Relaxed structures from a DFT study of the bcc Mo(110) / Lu-terminated CrB-type LuSi(010) junction

They can include metastable forms and reference structures, such as a clean host or a free molecule. Learned potentials proposed many of the starting structures, and made any amorphous part.

The stack (20 Lu, 45 Mo and 20 Si atoms), relaxed in r2SCAN under constraints:
85
Lattice="7.607 0 0 0 8.2283 0 0 0 36" pbc="T T F"
Mo 3.804 0 6.5
Mo 6.339 0.914 6.5
Mo 1.268 1.829 6.5
Mo 3.804 2.743 6.5
Mo 6.339 3.657 6.5
Mo 1.268 4.571 6.5
Mo 3.804 5.486 6.5
Mo 6.339 6.4 6.5
Mo 1.268 7.314 6.5
Mo 0 0 8.736
Mo 2.536 0.914 8.736
Mo 5.071 1.829 8.736
Mo 0 2.743 8.736
Mo 2.536 3.657 8.736
Mo 5.071 4.571 8.736
Mo 0 5.486 8.736
Mo 2.536 6.4 8.736
Mo 5.071 7.314 8.736
Mo 6.339 0.914 10.96
Mo 1.275 1.831 10.977
Mo 3.798 2.744 10.984
Mo 6.341 3.664 10.974
Mo 1.272 4.575 10.979
Mo 3.799 5.482 10.979
Mo 6.337 6.393 10.974
Mo 1.274 7.313 10.984
Mo 3.796 8.225 10.977
Mo 5.051 1.838 13.178
Mo 0.017 2.759 13.181
Mo 2.547 3.656 13.239
Mo 5.07 4.567 13.226
Mo 0.001 5.49 13.226
Mo 2.524 6.401 13.239
Mo 5.054 7.298 13.181
Mo 0.021 8.219 13.178
Mo 2.536 0.914 13.252
Mo 6.339 0.914 15.149
Mo 1.259 1.833 15.43
Mo 6.374 3.584 15.41
Mo 1.215 4.6 15.418
Mo 3.857 5.456 15.418
Mo 6.304 6.472 15.41
Mo 3.812 8.224 15.43
Mo 3.874 2.764 15.64
Mo 1.197 7.292 15.64
Si 0.558 3.037 17.572
Si 4.514 7.02 17.572
Lu 6.339 0.914 17.809
Lu 2.536 0.914 17.907
Lu 2.536 5.028 17.929
Lu 6.339 5.028 17.91
Si 4.407 2.962 18.387
Si 0.665 7.095 18.387
Si 6.355 2.967 19.941
Si 6.323 7.09 19.941
Si 2.526 2.958 19.993
Si 2.545 7.099 19.993
Lu 0.609 0.898 20.633
Lu 4.463 0.93 20.633
Lu 0.643 5.044 20.62
Lu 4.429 5.013 20.62
Lu 6.353 2.971 22.832
Lu 6.325 7.085 22.832
Lu 2.522 2.971 22.852
Lu 2.55 7.085 22.852
Si 0.634 0.911 23.498
Si 4.438 0.918 23.498
Si 0.633 5.031 23.495
Si 4.439 5.026 23.495
Si 2.536 0.914 25.092
Si 6.339 0.914 25.092
Si 2.536 5.028 25.092
Si 6.339 5.028 25.092
Lu 0.634 2.971 25.722
Lu 4.438 2.971 25.722
Lu 0.634 7.085 25.722
Lu 4.438 7.085 25.722
Lu 2.536 0.914 27.966
Lu 6.339 0.914 27.966
Lu 2.536 5.028 27.966
Lu 6.339 5.028 27.966
Si 0.634 2.971 28.595
Si 4.438 2.971 28.595
Si 0.634 7.085 28.595
Si 4.438 7.085 28.595

The stack (20 Lu, 45 Mo and 20 Si atoms), relaxed in r2SCAN under constraints:
85
Lattice="7.607 0 0 0 8.2283 0 0 0 36" pbc="T T F"
Mo 3.804 0 6.5
Mo 6.339 0.914 6.5
Mo 1.268 1.829 6.5
Mo 3.804 2.743 6.5
Mo 6.339 3.657 6.5
Mo 1.268 4.571 6.5
Mo 3.804 5.486 6.5
Mo 6.339 6.4 6.5
Mo 1.268 7.314 6.5
Mo 0 0 8.736
Mo 2.536 0.914 8.736
Mo 5.071 1.829 8.736
Mo 0 2.743 8.736
Mo 2.536 3.657 8.736
Mo 5.071 4.571 8.736
Mo 0 5.486 8.736
Mo 2.536 6.4 8.736
Mo 5.071 7.314 8.736
Mo 3.811 0.005 10.97
Mo 6.341 0.917 10.983
Mo 1.263 1.827 10.98
Mo 3.808 2.745 10.979
Mo 6.338 3.654 10.983
Mo 1.261 4.566 10.971
Mo 3.809 5.482 10.971
Mo 6.34 6.4 10.984
Mo 1.262 7.317 10.971
Mo 2.534 6.399 13.147
Mo 7.59 0.005 13.234
Mo 2.522 0.921 13.2
Mo 5.077 1.835 13.23
Mo 7.603 2.738 13.233
Mo 2.549 3.651 13.204
Mo 5.089 4.567 13.232
Mo 7.592 5.477 13.216
Mo 5.087 7.324 13.213
Mo 3.74 0.004 15.278
Mo 1.339 4.564 15.294
Mo 3.83 5.529 15.34
Mo 1.242 7.275 15.342
Mo 6.334 0.922 15.488
Mo 1.282 1.874 15.501
Mo 3.797 2.696 15.49
Mo 6.342 3.651 15.486
Mo 6.336 6.399 15.671
Si 2.516 6.384 17.344
Lu 0.571 0.165 17.895
Lu 4.464 0.159 17.885
Si 6.311 2.279 17.921
Lu 0.548 4.403 17.892
Lu 4.452 4.393 17.894
Si 2.507 2.282 18.173
Si 6.313 6.397 18.509
Si 0.559 2.279 19.894
Si 4.457 2.282 19.891
Si 0.609 6.405 20.038
Si 4.406 6.387 20.035
Lu 2.523 0.249 20.586
Lu 2.493 4.314 20.583
Lu 6.3 0.208 20.67
Lu 6.321 4.354 20.671
Lu 0.609 2.281 22.824
Lu 4.405 2.282 22.823
Lu 0.628 6.396 22.867
Lu 4.386 6.395 22.866
Si 2.507 0.232 23.483
Si 6.31 0.225 23.512
Si 2.507 4.331 23.482
Si 6.311 4.337 23.512
Si 0.605 0.224 25.094
Si 4.409 0.224 25.094
Si 0.605 4.338 25.094
Si 4.409 4.338 25.094
Lu 2.507 2.281 25.723
Lu 6.311 2.281 25.723
Lu 2.507 6.395 25.723
Lu 6.311 6.395 25.723
Lu 0.605 0.224 27.968
Lu 4.409 0.224 27.968
Lu 0.605 4.338 27.968
Lu 4.409 4.338 27.968
Si 2.507 2.281 28.597
Si 6.311 2.281 28.597
Si 2.507 6.395 28.597
Si 6.311 6.395 28.597

The stack (20 Lu, 44 Mo and 20 Si atoms), relaxed in r2SCAN under constraints:
84
Lattice="7.607 0 0 0 8.2283 0 0 0 36" pbc="T T F"
Mo 3.804 0 6.5
Mo 6.339 0.914 6.5
Mo 1.268 1.829 6.5
Mo 3.804 2.743 6.5
Mo 6.339 3.657 6.5
Mo 1.268 4.571 6.5
Mo 3.804 5.486 6.5
Mo 6.339 6.4 6.5
Mo 1.268 7.314 6.5
Mo 0 0 8.736
Mo 2.536 0.914 8.736
Mo 5.071 1.829 8.736
Mo 0 2.743 8.736
Mo 2.536 3.657 8.736
Mo 5.071 4.571 8.736
Mo 0 5.486 8.736
Mo 2.536 6.4 8.736
Mo 5.071 7.314 8.736
Mo 3.796 0.007 10.99
Mo 6.33 0.914 10.97
Mo 1.267 1.827 10.973
Mo 3.812 2.742 10.97
Mo 6.346 3.649 10.99
Mo 1.266 4.573 10.965
Mo 3.803 5.474 10.978
Mo 6.34 6.411 10.979
Mo 1.269 7.311 10.966
Mo 0.01 0.037 13.207
Mo 2.542 0.917 13.223
Mo 5.071 1.828 13.225
Mo 7.597 2.737 13.222
Mo 2.525 3.618 13.202
Mo 5.085 4.575 13.2
Mo 7.605 5.484 13.194
Mo 2.536 6.4 13.193
Mo 5.058 7.309 13.199
Mo 1.313 4.445 15.326
Mo 3.734 5.51 15.345
Mo 1.223 7.432 15.336
Mo 6.332 0.871 15.355
Mo 3.808 2.785 15.351
Mo 6.404 6.373 15.351
Mo 6.433 3.655 15.539
Mo 3.709 8.227 15.528
Lu 1.246 1.829 17.164
Si 3.08 3.917 17.544
Si 7.035 7.954 17.558
Lu 5.045 1.811 17.75
Lu 1.23 5.914 17.708
Lu 5.054 5.932 17.79
Si 6.932 3.846 18.182
Si 3.144 8.003 18.153
Si 1.205 8.023 19.633
Si 1.262 3.829 19.658
Si 5.037 3.854 19.811
Si 5.039 7.999 19.813
Lu 3.098 1.803 20.387
Lu 6.981 1.818 20.392
Lu 3.135 5.937 20.393
Lu 6.943 5.916 20.403
Lu 1.25 3.864 22.583
Lu 5.028 3.866 22.634
Lu 1.223 7.986 22.58
Lu 5.049 7.985 22.634
Si 3.134 1.808 23.26
Si 6.946 1.815 23.262
Si 3.132 5.928 23.261
Si 6.947 5.923 23.264
Si 1.237 1.812 24.858
Si 5.04 1.812 24.858
Si 1.237 5.926 24.858
Si 5.04 5.926 24.858
Lu 3.138 3.869 25.488
Lu 6.942 3.869 25.488
Lu 3.138 7.983 25.488
Lu 6.942 7.983 25.488
Lu 1.237 1.812 27.732
Lu 5.04 1.812 27.732
Lu 1.237 5.926 27.732
Lu 5.04 5.926 27.732
Si 3.138 3.869 28.361
Si 6.942 3.869 28.361
Si 3.138 7.983 28.361
Si 6.942 7.983 28.361

One of the parted halves (45 Mo atoms), relaxed in r2SCAN with the first 18 atoms held:
45
Lattice="7.607 0 0 0 8.2283 0 0 0 36" pbc="T T F"
Mo 3.804 0 6.5
Mo 6.339 0.914 6.5
Mo 1.268 1.829 6.5
Mo 3.804 2.743 6.5
Mo 6.339 3.657 6.5
Mo 1.268 4.571 6.5
Mo 3.804 5.486 6.5
Mo 6.339 6.4 6.5
Mo 1.268 7.314 6.5
Mo 0 0 8.736
Mo 2.536 0.914 8.736
Mo 5.071 1.829 8.736
Mo 0 2.743 8.736
Mo 2.536 3.657 8.736
Mo 5.071 4.571 8.736
Mo 0 5.486 8.736
Mo 2.536 6.4 8.736
Mo 5.071 7.314 8.736
Mo 3.803 0 10.975
Mo 6.339 0.914 10.975
Mo 1.268 1.829 10.975
Mo 3.803 2.743 10.975
Mo 6.339 3.657 10.974
Mo 1.268 4.571 10.974
Mo 3.804 5.485 10.974
Mo 6.339 6.4 10.974
Mo 1.268 7.314 10.974
Mo 0 0 13.223
Mo 2.535 0.914 13.223
Mo 5.072 1.828 13.223
Mo 0 2.743 13.223
Mo 2.536 3.657 13.223
Mo 5.071 4.571 13.223
Mo 0 5.485 13.223
Mo 2.536 6.4 13.223
Mo 5.071 7.314 13.223
Mo 6.339 0.915 15.355
Mo 1.268 1.828 15.357
Mo 3.804 2.743 15.355
Mo 6.339 3.657 15.357
Mo 1.268 4.571 15.355
Mo 3.804 5.486 15.357
Mo 6.339 6.4 15.355
Mo 1.268 7.314 15.356
Mo 3.803 8.227 15.356

One of the parted halves (20 Lu and 20 Si atoms), relaxed in r2SCAN with the first 16 atoms held:
40
Lattice="7.607 0 0 0 8.2283 0 0 0 36" pbc="T T F"
Si 2.536 0.914 25.092
Si 6.339 0.914 25.092
Si 2.536 5.028 25.092
Si 6.339 5.028 25.092
Lu 0.634 2.971 25.722
Lu 4.438 2.971 25.722
Lu 0.634 7.085 25.722
Lu 4.438 7.085 25.722
Lu 2.536 0.914 27.966
Lu 6.339 0.914 27.966
Lu 2.536 5.028 27.966
Lu 6.339 5.028 27.966
Si 0.634 2.971 28.595
Si 4.438 2.971 28.595
Si 0.634 7.085 28.595
Si 4.438 7.085 28.595
Lu 2.535 0.914 17.856
Lu 6.338 0.915 17.855
Lu 2.535 5.029 17.855
Lu 6.337 5.028 17.854
Si 0.634 2.972 18.321
Si 4.437 2.971 18.322
Si 0.633 7.085 18.32
Si 4.437 7.086 18.322
Si 2.536 2.971 19.982
Si 6.339 2.972 19.983
Si 2.535 7.085 19.983
Si 6.34 7.085 19.982
Lu 0.635 0.915 20.613
Lu 4.437 0.914 20.614
Lu 0.634 5.028 20.613
Lu 4.438 5.03 20.613
Lu 2.536 2.972 22.852
Lu 6.339 2.971 22.852
Lu 2.535 7.085 22.853
Lu 6.339 7.086 22.852
Si 0.634 0.914 23.499
Si 4.437 0.914 23.499
Si 0.634 5.028 23.499
Si 4.437 5.029 23.499
